Relaxed structures from a DFT study of an adlayer of atomic Si on Ru(10-15)

They can include metastable forms and reference structures, such as a clean host or a free molecule. Learned potentials proposed many of the starting structures, and made any amorphous part.

A slab (Ru80Si32), relaxed in rev-vdW-DF2 with the first 40 atoms held:
112
Lattice="12.5651 0 0 -1.1695 10.7792 0 0 0 25" pbc="T T F"
Ru 6.883 0.747 6
Ru 6.591 3.442 6
Ru 6.299 6.136 6
Ru 6.006 8.831 6
Ru 0.308 0.034 6.134
Ru 0.016 2.728 6.134
Ru -0.276 5.423 6.134
Ru -0.569 8.118 6.134
Ru 4.544 1.856 6.803
Ru 4.252 4.551 6.803
Ru 3.96 7.246 6.803
Ru 3.667 9.941 6.803
Ru 10.535 1.143 6.937
Ru 10.242 3.838 6.937
Ru 9.95 6.533 6.937
Ru 9.657 9.227 6.937
Ru 2.498 0.271 7.607
Ru 2.205 2.966 7.607
Ru 1.913 5.661 7.607
Ru 1.621 8.355 7.607
Ru 8.196 2.252 7.741
Ru 7.903 4.947 7.741
Ru 7.611 7.642 7.741
Ru 7.318 10.337 7.741
Ru 0.159 1.381 8.411
Ru -0.134 4.075 8.411
Ru -0.426 6.77 8.411
Ru -0.718 9.465 8.411
Ru 6.149 0.667 8.544
Ru 5.857 3.362 8.544
Ru 5.564 6.057 8.544
Ru 5.272 8.752 8.544
Ru 10.385 2.49 9.214
Ru 10.092 5.185 9.214
Ru 9.8 7.88 9.214
Ru 9.508 10.574 9.214
Ru 3.81 1.777 9.348
Ru 3.518 4.471 9.348
Ru 3.225 7.166 9.348
Ru 2.933 9.861 9.348
Ru 8.306 0.884 10.002
Ru 8.005 3.586 9.981
Ru 7.714 6.29 9.98
Ru 7.426 8.984 9.995
Ru 1.752 0.196 10.15
Ru 1.47 2.894 10.135
Ru 1.185 5.577 10.139
Ru 0.89 8.285 10.134
Ru 5.992 2.016 10.838
Ru 5.679 4.715 10.831
Ru 5.39 7.418 10.839
Ru 11.698 3.926 10.923
Ru 11.376 6.731 10.894
Ru 5.101 10.109 10.852
Ru 11.939 1.295 10.997
Ru 11.066 9.362 11.006
Ru 3.959 0.423 11.554
Ru 3.674 3.127 11.56
Ru 9.299 5.1 11.627
Ru 3.367 5.82 11.578
Ru 3.081 8.541 11.559
Ru 9.622 2.398 11.656
Ru 9.027 7.775 11.668
Ru 8.758 10.45 11.663
Ru 1.058 6.941 12.399
Ru 1.564 1.561 12.471
Ru 1.373 4.246 12.519
Ru 0.707 9.608 12.483
Ru 7.256 3.543 12.693
Ru 6.979 6.228 12.669
Ru 6.72 8.926 12.691
Ru 7.62 0.859 12.777
Si 11.802 5.38 12.843
Ru 5.212 1.957 13.411
Ru 11.209 7.777 13.442
Ru 11.758 2.71 13.526
Ru 4.528 7.335 13.459
Si 9.886 1.012 13.649
Si 9.452 3.752 13.592
Ru 10.849 10.625 13.564
Ru 4.834 4.671 13.715
Si 9.184 6.376 13.668
Ru 4.292 10.037 13.685
Si 3.212 0.414 13.846
Si 9.036 8.992 13.789
Si 3.012 3.029 13.943
Si 2.269 8.428 13.901
Si 2.584 5.788 14.003
Si 6.649 7.569 14.67
Si 0.769 1.357 14.828
Si 7.575 2.295 14.808
Si 0.524 4.188 14.848
Si 6.97 4.894 14.761
Si -0.084 9.284 14.773
Si 6.447 10.255 14.75
Ru 10.768 5.136 14.991
Si 4.939 0.615 15.614
Si 5.317 3.102 15.603
Si 10.158 2.698 15.748
Si 3.782 8.662 15.738
Si 10.834 0.41 15.821
Si 4.73 6.295 15.75
Si 11.03 7.471 15.868
Si 8.603 8.112 16.11
Si 2.531 0.643 16.345
Si 8.694 5.709 16.321
Si 2.999 3.04 16.38
Si 2.042 5.278 16.433
Si 1.345 8.939 16.71
Si 7.673 10.18 16.868
Si -0.329 5.723 16.977
Si 10.289 4.346 17.525

A slab (Ru80Si32), relaxed in rev-vdW-DF2 with the first 40 atoms held:
112
Lattice="12.5651 0 0 -1.1695 10.7792 0 0 0 25" pbc="T T F"
Ru 6.883 0.747 6
Ru 6.591 3.442 6
Ru 6.299 6.136 6
Ru 6.006 8.831 6
Ru 0.308 0.034 6.134
Ru 0.016 2.728 6.134
Ru -0.276 5.423 6.134
Ru -0.569 8.118 6.134
Ru 4.544 1.856 6.803
Ru 4.252 4.551 6.803
Ru 3.96 7.246 6.803
Ru 3.667 9.941 6.803
Ru 10.535 1.143 6.937
Ru 10.242 3.838 6.937
Ru 9.95 6.533 6.937
Ru 9.657 9.227 6.937
Ru 2.498 0.271 7.607
Ru 2.205 2.966 7.607
Ru 1.913 5.661 7.607
Ru 1.621 8.355 7.607
Ru 8.196 2.252 7.741
Ru 7.903 4.947 7.741
Ru 7.611 7.642 7.741
Ru 7.318 10.337 7.741
Ru 0.159 1.381 8.411
Ru -0.134 4.075 8.411
Ru -0.426 6.77 8.411
Ru -0.718 9.465 8.411
Ru 6.149 0.667 8.544
Ru 5.857 3.362 8.544
Ru 5.564 6.057 8.544
Ru 5.272 8.752 8.544
Ru 10.385 2.49 9.214
Ru 10.092 5.185 9.214
Ru 9.8 7.88 9.214
Ru 9.508 10.574 9.214
Ru 3.81 1.777 9.348
Ru 3.518 4.471 9.348
Ru 3.225 7.166 9.348
Ru 2.933 9.861 9.348
Ru 8.302 0.901 9.983
Ru 8.009 3.595 9.983
Ru 7.717 6.29 9.983
Ru 7.425 8.985 9.983
Ru 1.772 0.192 10.131
Ru 1.48 2.887 10.131
Ru 1.188 5.582 10.131
Ru 0.896 8.277 10.131
Ru 11.927 1.294 10.91
Ru 5.972 2.011 10.867
Ru 11.635 3.989 10.91
Ru 5.68 4.707 10.866
Ru 11.342 6.684 10.91
Ru 5.387 7.401 10.867
Ru 11.05 9.379 10.91
Ru 5.095 10.096 10.866
Ru 9.669 2.413 11.604
Ru 9.376 5.108 11.604
Ru 9.084 7.803 11.604
Ru 8.791 10.498 11.604
Ru 3.955 0.429 11.692
Ru 3.663 3.124 11.692
Ru 3.37 5.819 11.692
Ru 3.078 8.514 11.693
Ru 1.379 1.511 12.433
Ru 1.088 4.206 12.433
Ru 0.795 6.901 12.433
Ru 0.503 9.596 12.433
Ru 7.682 0.833 12.621
Ru 7.389 3.528 12.621
Ru 7.097 6.223 12.621
Ru 6.805 8.917 12.62
Si 9.922 1.078 13.579
Si 9.63 3.773 13.579
Si 9.337 6.468 13.579
Si 9.044 9.162 13.578
Si 3.323 1.729 13.681
Ru 5.573 1.967 13.715
Ru 11.704 2.634 13.717
Si 3.033 4.424 13.68
Ru 5.283 4.661 13.718
Ru 11.412 5.33 13.717
Si 2.738 7.117 13.682
Ru 4.988 7.356 13.714
Ru 11.12 8.024 13.718
Si 2.448 9.814 13.681
Ru 4.697 10.051 13.717
Ru 10.827 10.719 13.717
Si 1.654 0.181 14.637
Si 1.362 2.879 14.636
Si 1.07 5.569 14.637
Si 0.777 8.268 14.636
Si 7.804 2.211 14.709
Si 7.512 4.905 14.709
Si 7.218 7.6 14.709
Si 6.927 10.294 14.71
Si 6.218 0.675 15.848
Si 12.377 1.344 15.837
Si 5.928 3.369 15.849
Si 12.074 4.037 15.837
Si 5.633 6.063 15.849
Si 11.791 6.733 15.837
Si 5.34 8.758 15.847
Si 11.489 9.427 15.838
Si 10.037 2.451 15.853
Si 9.745 5.155 15.853
Si 9.452 7.842 15.854
Si 9.16 10.545 15.854
Si 4.023 1.802 16.029
Si 3.731 4.491 16.03
Si 3.439 7.189 16.031
Si 3.146 9.886 16.032

A slab (Ru80Si32), relaxed in rev-vdW-DF2 with the first 40 atoms held:
112
Lattice="12.5651 0 0 -1.1695 10.7792 0 0 0 25" pbc="T T F"
Ru 6.883 0.747 6
Ru 6.591 3.442 6
Ru 6.299 6.136 6
Ru 6.006 8.831 6
Ru 0.308 0.034 6.134
Ru 0.016 2.728 6.134
Ru -0.276 5.423 6.134
Ru -0.569 8.118 6.134
Ru 4.544 1.856 6.803
Ru 4.252 4.551 6.803
Ru 3.96 7.246 6.803
Ru 3.667 9.941 6.803
Ru 10.535 1.143 6.937
Ru 10.242 3.838 6.937
Ru 9.95 6.533 6.937
Ru 9.657 9.227 6.937
Ru 2.498 0.271 7.607
Ru 2.205 2.966 7.607
Ru 1.913 5.661 7.607
Ru 1.621 8.355 7.607
Ru 8.196 2.252 7.741
Ru 7.903 4.947 7.741
Ru 7.611 7.642 7.741
Ru 7.318 10.337 7.741
Ru 0.159 1.381 8.411
Ru -0.134 4.075 8.411
Ru -0.426 6.77 8.411
Ru -0.718 9.465 8.411
Ru 6.149 0.667 8.544
Ru 5.857 3.362 8.544
Ru 5.564 6.057 8.544
Ru 5.272 8.752 8.544
Ru 10.385 2.49 9.214
Ru 10.092 5.185 9.214
Ru 9.8 7.88 9.214
Ru 9.508 10.574 9.214
Ru 3.81 1.777 9.348
Ru 3.518 4.471 9.348
Ru 3.225 7.166 9.348
Ru 2.933 9.861 9.348
Ru 8.314 0.91 9.983
Ru 8.019 3.59 9.992
Ru 7.731 6.299 9.981
Ru 7.435 8.98 9.989
Ru 1.763 0.19 10.068
Ru 1.468 2.881 10.076
Ru 1.178 5.58 10.068
Ru 0.882 8.271 10.076
Ru 6.001 2.016 10.706
Ru 5.694 4.711 10.734
Ru 5.414 7.405 10.704
Ru 5.11 10.103 10.734
Ru 11.952 1.297 10.995
Ru 11.663 3.991 10.992
Ru 11.367 6.686 10.996
Ru 11.079 9.381 10.992
Ru 3.655 3.159 11.625
Ru 3.069 8.55 11.622
Ru 4.014 0.386 11.715
Ru 9.286 5.103 11.713
Ru 3.428 5.775 11.714
Ru 8.701 10.493 11.712
Ru 9.621 2.408 11.799
Ru 9.033 7.797 11.805
Ru 1.67 1.521 12.297
Ru 1.363 4.243 12.292
Ru 1.085 6.911 12.299
Ru 0.779 9.633 12.293
Ru 7.537 0.834 12.578
Ru 7.226 3.522 12.616
Ru 6.946 6.227 12.565
Ru 6.636 8.905 12.601
Si 5.2 1.999 12.993
Si 4.607 7.389 12.993
Si 5.045 4.671 13.346
Si 4.461 10.066 13.346
Si 10.363 3.953 13.543
Si 9.785 9.349 13.537
Si 10.666 1.051 13.555
Si 10.083 6.438 13.554
Ru -0.211 2.694 13.67
Ru -0.796 8.083 13.67
Ru 0.25 0.024 13.994
Si 2.884 0.297 13.975
Ru -0.337 5.41 13.992
Si 2.296 5.686 13.977
Si 2.236 2.961 14.128
Si 1.643 8.35 14.135
Si 8.507 2.302 14.292
Si 7.921 7.695 14.283
Si 7.41 4.962 14.512
Si 6.831 10.317 14.511
Ru 6.257 2.007 14.99
Ru 5.673 7.395 14.985
Si 12.171 1.448 15.836
Si 3.972 2.918 15.818
Si 11.925 3.861 15.837
Si 11.559 6.833 15.833
Si 3.389 8.307 15.816
Si 11.312 9.248 15.834
Si 4.217 0.638 15.933
Ru 5.545 4.664 15.869
Si 3.632 6.027 15.933
Ru 4.961 10.054 15.868
Si 9.18 6.243 16.05
Si 9.781 0.911 16.068
Si 9.485 3.833 16.083
Si 8.87 9.273 16.06
Si 7.483 0.959 16.95
Si 7.226 3.293 16.915
Si 6.904 6.349 16.949
Si 6.646 8.683 16.915
